Relaxed structures from a DFT study of these cases:
- solid Zr(C7H13N2)2(NEt2)2 (C7H13N2 has SMILES CN=C(C)C=C(C)[N-]C); molecular crystal, 4 formula units per primitive cell
- gaseous Zr(C7H13N2)2(NEt2)2 (C7H13N2 has SMILES CN=C(C)C=C(C)[N-]C); 4 formula units per primitive cell

They can include metastable forms, forms that only their symmetry keeps from distorting, and reference structures, such as a clean host or a free molecule. Many lattices were held, and may come from another functional.

The crystal (ZrC22H46N6), relaxed in rev-vdW-DF2 with the lattice free:
{"group": "P2_1/c", "cell": {"a": 9.26, "b": 14.228, "c": 20.237, "beta": 107.73}, "sites": [["C", "4e", 0.0319, 0.2034, 0.8499], ["C", "4e", 0.0506, 0.7338, 0.4876], ["C", "4e", 0.0686, 0.6568, 0.7892], ["C", "4e", 0.1008, 0.643, 0.3945], ["C", "4e", 0.1056, 0.2457, 0.7999], ["C", "4e", 0.1107, 0.0404, 0.5875], ["C", "4e", 0.1369, 0.5522, 0.4373], ["C", "4e", 0.1555, 0.5742, 0.2026], ["C", "4e", 0.1992, 0.7102, 0.0089], ["C", "4e", 0.2163, 0.1837, 0.3261], ["C", "4e", 0.2166, 0.0249, 0.7109], ["C", "4e", 0.2712, 0.1186, 0.2874], ["C", "4e", 0.2835, 0.0449, 0.1828], ["C", "4e", 0.306, 0.0521, 0.7776], ["C", "4e", 0.3194, 0.1805, 0.0362], ["C", "4e", 0.3589, 0.0354, 0.3261], ["C", "4e", 0.4069, 0.1293, 0.7947], ["C", "4e", 0.4494, 0.128, 0.5277], ["C", "4e", 0.4573, 0.1161, 0.047], ["C", "4e", 0.4593, 0.7406, 0.2327], ["C", "4e", 0.4631, 0.1834, 0.5944], ["C", "4e", 0.4853, 0.6333, 0.6323], ["H", "4e", 0.0044, 0.514, 0.9169], ["H", "4e", 0.0309, 0.5756, 0.1802], ["H", "4e", 0.0316, 0.5162, 0.4379], ["H", "4e", 0.0391, 0.224, 0.5011], ["H", "4e", 0.0407, 0.126, 0.8504], ["H", "4e", 0.0453, 0.5865, 0.7647], ["H", "4e", 0.0476, 0.6244, 0.3395], ["H", "4e", 0.0649, 0.6709, 0.5216], ["H", "4e", 0.0847, 0.2294, 0.9028], ["H", "4e", 0.0901, 0.7206, 0.6651], ["H", "4e", 0.0982, 0.6474, 0.8458], ["H", "4e", 0.0994, 0.0941, 0.5471], ["H", "4e", 0.1693, 0.686, 0.7779], ["H", "4e", 0.1762, 0.5186, 0.0754], ["H", "4e", 0.1858, 0.611, 0.2527], ["H", "4e", 0.1885, 0.6452, 0.9781], ["H", "4e", 0.2015, 0.6149, 0.1671], ["H", "4e", 0.2017, 0.5037, 0.4145], ["H", "4e", 0.2055, 0.5648, 0.4916], ["H", "4e", 0.2094, 0.6785, 0.3968], ["H", "4e", 0.2191, 0.1375, 0.0346], ["H", "4e", 0.2249, 0.5194, 0.6919], ["H", "4e", 0.231, 0.691, 0.0643], ["H", "4e", 0.2456, 0.0583, 0.1266], ["H", "4e", 0.2467, 0.1706, 0.3818], ["H", "4e", 0.2937, 0.7488, 0.5012], ["H", "4e", 0.294, 0.2126, 0.9838], ["H", "4e", 0.2964, 0.5309, 0.8102], ["H", "4e", 0.3127, 0.0019, 0.8192], ["H", "4e", 0.3424, 0.0877, 0.5115], ["H", "4e", 0.3506, 0.7207, 0.7208], ["H", "4e", 0.3657, 0.6286, 0.6314], ["H", "4e", 0.3814, 0.0437, 0.3823], ["H", "4e", 0.4065, 0.0298, 0.1986], ["H", "4e", 0.4265, 0.7214, 0.8905], ["H", "4e", 0.4285, 0.0563, 0.0108], ["H", "4e", 0.4461, 0.6531, 0.4622], ["H", "4e", 0.4521, 0.1742, 0.4844], ["H", "4e", 0.4548, 0.6965, 0.187], ["H", "4e", 0.4557, 0.5782, 0.9641], ["H", "4e", 0.4665, 0.6935, 0.2767], ["H", "4e", 0.4681, 0.0268, 0.3152], ["H", "4e", 0.469, 0.1335, 0.6368], ["H", "4e", 0.4926, 0.0764, 0.8998], ["H", "4e", 0.4948, 0.0888, 0.1005], ["H", "4e", 0.4983, 0.7012, 0.6083], ["N", "4e", 0.0022, 0.2075, 0.0856], ["N", "4e", 0.0627, 0.2188, 0.734], ["N", "4e", 0.1858, 0.0818, 0.6555], ["N", "4e", 0.2476, 0.1265, 0.2189], ["N", "4e", 0.3371, 0.2479, 0.5899], ["N", "4e", 0.4115, 0.1955, 0.749], ["Zr", "4e", 0.2029, 0.2396, 0.658]]}

A free molecule (22 C, 46 H, 6 N and 1 Zr atoms), relaxed in rev-vdW-DF2:
75
pbc="F F F"
H 0.813 4.316 -0.54
H -3.61 2.309 1.101
H -1.227 3.719 -3.063
H -1.009 4.794 -1.662
H -2.35 3.611 -1.697
H 3.479 2.987 1.15
H 2.881 4.354 0.166
H 3.892 3.089 -0.568
H -4.63 -0.262 -0.919
H -5.126 0.964 0.285
H -4.887 -0.731 0.767
H -1.606 2.991 3.632
H -2.609 3.775 2.388
H -0.827 3.913 2.334
H -2.706 1.393 -2.104
H -1.704 -0.029 -2.502
H -1.494 1.486 -3.413
H 3.913 0.82 -0.65
H 3.033 -0.581 -0.007
H 3.562 0.708 1.099
H -1.707 -2.561 -0.26
H -3.062 -1.894 -1.2
H -3.281 -2.317 0.523
H 1.027 2.584 2.441
H 1.363 0.836 2.57
H 0.192 1.597 3.674
H -1.356 -3.521 2.07
H -1.393 -3.193 3.823
H 0.031 -3.964 3.095
H 3.155 -1.385 2.491
H 3.647 -3.086 2.254
H 2.393 -2.679 3.445
H 3.331 -1.157 -2.466
H 3.018 -0.655 -4.149
H 2.616 -2.303 -3.626
H -0.488 -4.396 -2.888
H 0.027 -3.053 -3.931
H -1.37 -2.843 -2.849
H -0.982 -1.074 2.671
H 0.464 -1.534 3.575
H 2.205 -2.444 0.369
H 1.38 -3.642 1.36
H 1.29 0.343 -2.733
H 0.552 -0.874 -3.779
H 0.177 -3.198 -0.847
H 1.547 -3.291 -1.948
C 0.719 3.231 -0.6
C -2.768 1.622 1.012
C -0.408 2.746 -1.305
C 1.842 2.494 -0.191
C -3.053 0.374 0.434
C -1.592 1.991 1.707
N -0.672 1.452 -1.442
N 1.864 1.156 -0.129
N -2.119 -0.552 0.18
N -0.477 1.271 1.673
N 0.601 -1.659 1.449
N 0.674 -1.361 -1.705
C -1.294 3.778 -1.964
C 3.086 3.277 0.161
C -4.502 0.077 0.123
C -1.668 3.237 2.559
C -1.695 1.066 -2.411
C 3.155 0.506 0.091
C -2.572 -1.887 -0.208
C 0.571 1.595 2.636
C -0.747 -3.203 2.931
C 2.789 -2.423 2.451
C 2.627 -1.249 -3.308
C -0.372 -3.301 -2.936
C -0.159 -1.806 2.695
C 1.728 -2.586 1.354
C 1.234 -0.742 -2.911
C 0.552 -2.815 -1.812
Zr 0.09 -0.212 -0.018
